Relaxed crystal structures

MoOCl3 (P42nm), relaxed in r2SCAN+rVV10:
{"group": "P4_2nm", "cell": {"a": 10.643, "c": 3.922}, "sites": [["Mo", "4c", 0.1218, 0.1218, 0.07], ["O", "4c", 0.1131, 0.1131, 0.5024], ["Cl", "4c", 0.6082, 0.6082, 0.4771], ["Cl", "8d", 0.3327, 0.1114, 0.9816]]}

OsOF3 (I4/m), relaxed in r2SCAN+rVV10:
{"group": "I4/m", "cell": {"a": 11.685, "c": 3.689}, "sites": [["Os", "8h", 0.0596, 0.2378, 0], ["O", "8h", 0.2681, 0.5584, 0], ["F", "8h", 0.0236, 0.6285, 0], ["F", "8h", 0.0848, 0.8578, 0], ["F", "8h", 0.1974, 0.3161, 0]]}

OsOF3 (I4/m), relaxed in r2SCAN+rVV10:
{"group": "I4/m", "cell": {"a": 11.185, "c": 3.955}, "sites": [["Os", "8h", 0.0563, 0.2263, 0], ["O", "8h", 0.1436, 0.0861, 0], ["F", "8h", 0.5587, 0.7348, 0], ["F", "8h", 0.1983, 0.3163, 0], ["F", "8h", 0.9757, 0.3716, 0]]}

RuOF3 (I4/m), relaxed in r2SCAN+rVV10:
{"group": "I4/m", "cell": {"a": 11.631, "c": 3.662}, "sites": [["Ru", "8h", 0.0592, 0.2373, 0], ["O", "8h", 0.2693, 0.5578, 0], ["F", "8h", 0.0236, 0.6298, 0], ["F", "8h", 0.0846, 0.8585, 0], ["F", "8h", 0.1962, 0.3147, 0]]}

RuOF3 (Cmcm), relaxed in r2SCAN+rVV10:
{"group": "Cmcm", "cell": {"a": 3.667, "b": 9.549, "c": 7.453}, "sites": [["Ru", "4a", 0, 0, 0], ["O", "4b", 0, 0.5, 0], ["F", "4c", 0, 0.0742, 0.25], ["F", "8f", 0, 0.1818, 0.9149]]}

RuOF3 (Cmc21), relaxed in r2SCAN+rVV10:
{"group": "Cmc2_1", "cell": {"a": 3.66, "b": 14.595, "c": 5.306}, "sites": [["Ru", "4a", 0, 0.0971, 0.25], ["O", "4a", 0, 0.5919, 0.2534], ["F", "4a", 0, 0.9745, 0.0752], ["F", "4a", 0, 0.203, 0.4324], ["F", "4a", 0, 0.154, 0.944]]}

RuOF3 (Immm), relaxed in r2SCAN:
{"group": "Immm", "cell": {"a": 8.626, "b": 8.919, "c": 3.664}, "sites": [["Ru", "4e", 0.1866, 0, 0], ["O", "4f", 0.6793, 0.5, 0], ["F", "4g", 0, 0.1392, 0], ["F", "8n", 0.3306, 0.1508, 0]]}
